Relaxed structures: R-3m Y2C(0001) on Pmmn Cu3Al(001)

9 cells of Y2C(0001) on 5 of Cu3Al(001), with [41-50] along [2-10]; the film is strained by +4.0% and +0.7% in the plane and −1.4% along its normal. The learned potential PET-MAD placed the film on the substrate, for up to three pairs of terminations. DFT then relaxed up to 6 Å on each side of the interface, with the rest of the substrate held and the rest of the film rigid, and the same atoms of each slab alone.

The interface (30 Al, 18 C, 90 Cu and 36 Y atoms), relaxed in r2SCAN+rVV10:
174
Lattice="-8.3503 5.0961 0 -4.1751 -10.1922 0 0 0 35.84" pbc="T T F"
Cu -10.44 -6.362 6.589
Cu -6.265 -6.362 6.589
Cu -10.44 -3.832 6.59
Cu -6.264 -3.832 6.59
Cu -2.089 -3.832 6.59
Cu -10.44 -1.266 6.589
Cu -6.265 -1.266 6.589
Cu -2.09 -1.266 6.589
Cu -6.264 1.264 6.59
Cu -2.089 1.264 6.59
Al -4.176 -7.644 7.111
Al -8.351 -2.547 7.111
Al -4.176 -2.548 7.111
Al -8.351 2.549 7.111
Al -4.176 2.549 7.111
Cu -8.35 -5.098 7.191
Cu -4.175 -5.098 7.191
Cu -8.35 -0.002 7.191
Cu -4.175 -0.002 7.191
Cu 0 -0.002 7.191
Cu -6.263 -7.645 8.747
Al -10.436 -5.096 8.732
Al -6.261 -5.096 8.732
Cu -10.438 -2.549 8.747
Cu -6.263 -2.549 8.747
Cu -2.087 -2.549 8.747
Al -10.436 0 8.732
Al -6.261 0 8.732
Al -2.086 0 8.732
Cu -6.263 2.547 8.747
Cu -4.175 -8.911 9.438
Cu -8.351 -6.378 9.438
Cu -4.176 -6.378 9.438
Cu -8.35 -3.815 9.438
Cu -4.175 -3.815 9.438
Cu -8.351 -1.282 9.438
Cu -4.176 -1.281 9.438
Cu -8.35 1.281 9.438
Cu -4.175 1.281 9.438
Cu -8.351 3.815 9.438
Cu -6.263 -8.916 10.918
Cu -6.263 -6.373 10.916
Cu -10.438 -3.82 10.918
Cu -6.263 -3.82 10.918
Cu -2.087 -3.82 10.918
Cu -10.438 -1.277 10.916
Cu -6.263 -1.277 10.916
Cu -2.088 -1.277 10.916
Cu -6.263 1.276 10.918
Cu -6.263 3.819 10.916
Cu -8.35 -5.096 11.647
Cu -4.175 -5.096 11.647
Cu -8.35 0 11.647
Cu -4.175 0 11.647
Cu 0 0 11.647
Al -4.175 -7.644 11.659
Al -8.35 -2.548 11.659
Al -4.175 -2.548 11.659
Al -8.35 2.548 11.659
Al -4.175 2.548 11.659
Cu -6.263 -7.644 13.125
Al -10.438 -5.096 13.113
Al -6.263 -5.096 13.113
Al -2.088 -5.096 13.113
Cu -10.438 -2.548 13.125
Cu -6.263 -2.548 13.125
Cu -2.088 -2.548 13.125
Al -6.263 0 13.113
Al -2.088 0 13.113
Cu -6.263 2.548 13.125
Cu -4.171 -6.364 13.848
Cu -4.177 -8.93 13.865
Cu -8.352 -6.374 13.863
Cu -8.357 -3.825 13.852
Cu -4.179 -3.817 13.866
Cu -8.343 -1.261 13.857
Cu -4.176 -1.264 13.88
Cu -8.348 1.274 13.88
Cu -4.169 1.261 13.883
Cu -8.358 3.823 13.88
Cu -6.258 -6.37 15.368
Cu -10.45 -3.823 15.382
Cu -6.277 -3.82 15.371
Cu -2.091 -3.824 15.359
Cu -10.421 -1.274 15.363
Cu -6.251 -1.271 15.368
Cu -2.098 -1.266 15.37
Cu -6.256 1.265 15.362
Cu -2.086 1.266 15.376
Cu -6.274 3.827 15.369
Al -4.17 -7.627 16.005
Cu -8.365 -5.113 15.988
Cu -4.167 -5.1 15.997
Al -8.355 -2.53 16.006
Cu -8.327 0.004 16.046
Cu -0.01 -0.018 16.045
Al -8.35 -7.641 16.055
Al -4.19 -2.546 16.064
Cu -4.163 -0.001 16.087
Al -8.364 2.545 16.082
Cu -2.08 -2.54 17.611
Al -10.392 -0.007 17.628
Cu -6.288 2.538 17.591
Cu -6.307 -7.668 17.659
Al -10.465 -5.097 17.723
Al -6.251 -5.091 17.653
Cu -10.457 -2.557 17.729
Cu -6.248 -2.537 17.698
Al -6.239 -0.012 17.675
Al -2.104 -0.016 17.737
Cu -4.191 -8.869 18.095
Cu -8.286 -3.827 18.063
Cu -4.259 -6.38 18.2
Cu -4.076 -3.877 18.192
Cu -8.393 -1.329 18.203
Cu -4.218 1.334 18.243
Cu -8.4 -6.337 18.264
Cu -4.173 -1.335 18.276
Cu -8.322 1.259 18.292
Cu -8.35 3.813 18.311
Y -1.567 -2.7 20.549
Y -6.184 2.937 20.534
Y -6.615 -6.699 20.553
Y -2.871 -6.116 20.595
Y -8.98 -3.851 20.643
Y -5.287 -3.264 20.596
Y -4.313 -9.535 20.677
Y -7.519 -0.448 20.666
Y -3.837 0.101 20.701
C -10.654 -5.176 21.944
C -6.943 -4.61 21.926
C -3.226 -4.043 21.931
C -4.617 -7.446 21.959
C -9.259 -1.782 21.971
C -5.554 -1.217 21.992
C -1.842 -0.648 21.973
C -7.864 1.618 21.952
C -4.156 2.179 21.97
Y -8.641 -5.934 23.24
Y -4.932 -5.358 23.229
Y -6.328 -8.739 23.288
Y -10.971 -3.088 23.286
Y -7.26 -2.541 23.289
Y -3.547 -1.988 23.28
Y -9.577 0.32 23.255
Y -5.866 0.893 23.287
Y -8.181 3.682 23.261
Y -4.62 -7.471 26.603
Y -10.651 -5.206 26.603
Y -6.94 -4.639 26.603
Y -3.229 -4.073 26.603
Y -9.259 -1.808 26.603
Y -5.548 -1.242 26.603
Y -1.837 -0.676 26.603
Y -7.868 1.589 26.603
Y -4.156 2.155 26.603
C -6.326 -8.797 27.982
C -8.646 -5.966 27.982
C -4.935 -5.4 27.982
C -10.965 -3.135 27.982
C -7.254 -2.569 27.982
C -3.543 -2.003 27.982
C -9.574 0.262 27.982
C -5.862 0.829 27.982
C -8.182 3.66 27.982
Y -4.314 -9.55 29.231
Y -6.634 -6.719 29.231
Y -2.923 -6.152 29.231
Y -8.954 -3.887 29.231
Y -5.242 -3.321 29.231
Y -1.531 -2.755 29.231
Y -7.562 -0.49 29.231
Y -3.85 0.076 29.231
Y -6.17 2.907 29.231

The strained slab of R-3m Y2C(0001) alone (18 C and 36 Y atoms), relaxed in r2SCAN+rVV10:
54
Lattice="-8.3503 5.0961 0 -4.1751 -10.1922 0 0 0 22.4" pbc="T T F"
Y -4.332 -9.488 6.969
Y -6.651 -6.657 6.969
Y -2.94 -6.091 6.969
Y -8.971 -3.826 6.969
Y -5.259 -3.259 6.969
Y -1.548 -2.693 6.969
Y -7.579 -0.428 6.969
Y -3.868 0.138 6.969
Y -6.187 2.969 6.969
C -4.65 -7.404 8.132
C -10.68 -5.139 8.132
C -6.969 -4.573 8.132
C -3.258 -4.007 8.132
C -9.289 -1.742 8.132
C -5.577 -1.176 8.132
C -1.866 -0.61 8.132
C -7.897 1.656 8.132
C -4.186 2.222 8.132
Y -6.342 -8.737 9.593
Y -8.662 -5.906 9.593
Y -4.95 -5.34 9.593
Y -10.982 -3.075 9.593
Y -7.27 -2.509 9.593
Y -3.559 -1.943 9.593
Y -9.59 0.322 9.593
Y -5.878 0.889 9.593
Y -8.198 3.72 9.593
Y -4.632 -7.473 12.877
Y -10.663 -5.208 12.877
Y -6.952 -4.641 12.877
Y -3.24 -4.075 12.877
Y -9.271 -1.81 12.877
Y -5.56 -1.244 12.877
Y -1.849 -0.678 12.877
Y -7.88 1.587 12.877
Y -4.168 2.153 12.877
C -6.338 -8.799 14.255
C -8.658 -5.968 14.255
C -4.947 -5.402 14.255
C -10.977 -3.137 14.255
C -7.266 -2.571 14.255
C -3.555 -2.005 14.255
C -9.586 0.26 14.255
C -5.874 0.827 14.255
C -8.194 3.658 14.255
Y -4.326 -9.552 15.505
Y -6.646 -6.721 15.505
Y -2.935 -6.154 15.505
Y -8.965 -3.89 15.505
Y -5.254 -3.323 15.505
Y -1.543 -2.757 15.505
Y -7.574 -0.492 15.505
Y -3.862 0.074 15.505
Y -6.182 2.905 15.505

The interface (30 Al, 18 C, 90 Cu and 36 Y atoms), relaxed in r2SCAN+rVV10:
174
Lattice="-8.3503 5.0961 0 -4.1751 -10.1922 0 0 0 35.84" pbc="T T F"
Cu -6.261 -7.647 6.606
Al -10.438 -5.098 6.561
Al -6.263 -5.098 6.561
Al -2.088 -5.098 6.561
Cu -10.436 -2.551 6.606
Cu -6.261 -2.551 6.606
Cu -2.086 -2.551 6.606
Al -6.263 -0.002 6.561
Al -2.088 -0.002 6.561
Cu -6.261 2.546 6.606
Cu -4.175 -8.917 7.206
Cu -8.349 -6.378 7.207
Cu -4.174 -6.378 7.207
Cu -8.35 -3.821 7.206
Cu -4.175 -3.821 7.206
Cu -8.349 -1.282 7.207
Cu -4.174 -1.282 7.207
Cu -8.35 1.275 7.206
Cu -4.175 1.275 7.206
Cu -8.349 3.814 7.207
Cu -6.262 -6.372 8.752
Cu -10.439 -3.823 8.752
Cu -6.264 -3.823 8.752
Cu -2.089 -3.823 8.752
Cu -10.438 -1.275 8.752
Cu -6.262 -1.275 8.752
Cu -2.087 -1.275 8.752
Cu -6.264 1.273 8.752
Cu -2.089 1.273 8.752
Cu -6.262 3.821 8.752
Cu -8.351 -5.097 9.438
Cu -4.176 -5.097 9.438
Cu -8.351 -0.001 9.438
Cu -4.176 -0.001 9.438
Cu 0 -0.001 9.438
Al -4.176 -7.644 9.461
Al -8.351 -2.548 9.461
Al -4.176 -2.548 9.461
Al -8.351 2.548 9.461
Al -4.176 2.548 9.461
Cu -6.263 -7.646 10.943
Al -10.438 -5.096 10.946
Al -6.263 -5.096 10.946
Al -2.088 -5.096 10.946
Cu -10.438 -2.55 10.943
Cu -6.263 -2.55 10.943
Cu -2.087 -2.55 10.943
Al -6.263 0 10.946
Al -2.088 0 10.946
Cu -6.263 2.546 10.943
Cu -4.175 -8.922 11.678
Cu -8.35 -6.366 11.678
Cu -4.175 -6.366 11.678
Cu -8.35 -3.826 11.678
Cu -4.175 -3.826 11.678
Cu -8.35 -1.27 11.678
Cu -4.175 -1.27 11.678
Cu -8.35 1.27 11.678
Cu -4.175 1.27 11.678
Cu -8.35 3.826 11.678
Cu -6.263 -8.914 13.127
Cu -6.263 -6.374 13.127
Cu -10.438 -3.818 13.127
Cu -6.263 -3.818 13.127
Cu -2.088 -3.818 13.127
Cu -10.438 -1.278 13.127
Cu -6.263 -1.278 13.127
Cu -2.088 -1.278 13.127
Cu -6.263 1.278 13.127
Cu -6.263 3.818 13.127
Cu -4.175 -5.098 13.848
Al -8.35 -2.551 13.847
Al -4.179 -7.655 13.863
Cu -8.343 -5.108 13.861
Al -4.172 -2.539 13.856
Cu -8.355 0.012 13.857
Cu -4.178 0.009 13.871
Al -4.178 2.544 13.887
Al -8.345 2.552 13.885
Cu -8.346 5.091 13.872
Cu -6.277 -7.643 15.412
Al -10.431 -5.105 15.379
Al -6.256 -5.1 15.397
Al -2.091 -5.087 15.397
Cu -10.443 -2.551 15.418
Cu -6.257 -2.546 15.423
Cu -2.07 -2.547 15.415
Al -6.265 0.014 15.384
Al -2.083 0.004 15.368
Cu -6.26 2.547 15.419
Cu -4.174 -6.386 15.995
Cu -8.346 -3.821 16.002
Cu -4.172 -3.802 15.986
Cu -8.351 -1.277 15.987
Cu -4.161 -1.263 16.041
Cu -4.181 -8.928 16.061
Cu -8.339 -6.367 16.065
Cu -8.357 1.275 16.059
Cu -4.187 1.258 16.094
Cu -8.331 3.839 16.087
Cu -6.257 -8.919 17.638
Cu -10.47 -3.847 17.649
Cu -2.072 -1.261 17.63
Cu -6.217 -1.247 17.649
Cu -6.266 -6.36 17.738
Cu -6.288 -3.85 17.721
Cu -10.409 -1.244 17.697
Cu -6.236 1.287 17.727
Cu -6.281 3.82 17.696
Cu -2.08 -3.829 17.768
Cu -4.182 -5.085 18.008
Cu -8.434 -5.042 18.135
Al -8.341 -2.538 18.147
Cu -8.269 -0.051 18.105
Al -8.312 -7.624 18.214
Al -4.119 -7.595 18.191
Al -4.208 -2.585 18.177
Al -8.377 2.528 18.214
Cu -4.113 -0.051 18.263
Cu -0.05 0.031 18.285
Y -5.601 -8.549 20.64
Y -10.205 -2.88 20.616
Y -6.4 -2.291 20.612
Y -2.616 -1.709 20.63
Y -7.782 -5.678 20.692
Y -4.105 -5.138 20.673
Y -8.781 0.509 20.695
Y -5.106 1.067 20.691
Y -7.276 3.959 20.685
C -5.83 -6.444 21.996
C -11.849 -4.196 22.008
C -8.135 -3.617 21.992
C -4.408 -3.057 21.982
C -10.47 -0.793 21.979
C -6.746 -0.244 21.993
C -3.032 0.323 21.999
C -9.042 2.595 22.017
C -5.349 3.169 22.029
Y -7.532 -7.774 23.317
Y -3.821 -7.212 23.292
Y -9.827 -4.922 23.323
Y -6.119 -4.358 23.31
Y -2.421 -3.8 23.312
Y -8.452 -1.56 23.288
Y -4.721 -0.991 23.296
Y -1.007 -0.403 23.313
Y -7.066 1.854 23.33
Y -5.806 -6.483 26.653
Y -11.837 -4.218 26.653
Y -8.126 -3.652 26.653
Y -4.415 -3.086 26.653
Y -10.445 -0.821 26.653
Y -6.734 -0.255 26.653
Y -3.023 0.312 26.653
Y -9.053 2.576 26.653
Y -5.342 3.143 26.653
C -7.512 -7.81 28.031
C -3.801 -7.244 28.031
C -9.832 -4.979 28.031
C -6.12 -4.413 28.031
C -2.409 -3.846 28.031
C -8.44 -1.581 28.031
C -4.729 -1.015 28.031
C -1.018 -0.449 28.031
C -7.048 1.816 28.031
Y -5.5 -8.562 29.281
Y -7.82 -5.731 29.281
Y -4.109 -5.165 29.281
Y -10.139 -2.9 29.281
Y -6.428 -2.334 29.281
Y -2.717 -1.768 29.281
Y -8.748 0.497 29.281
Y -5.036 1.064 29.281
Y -7.356 3.895 29.281
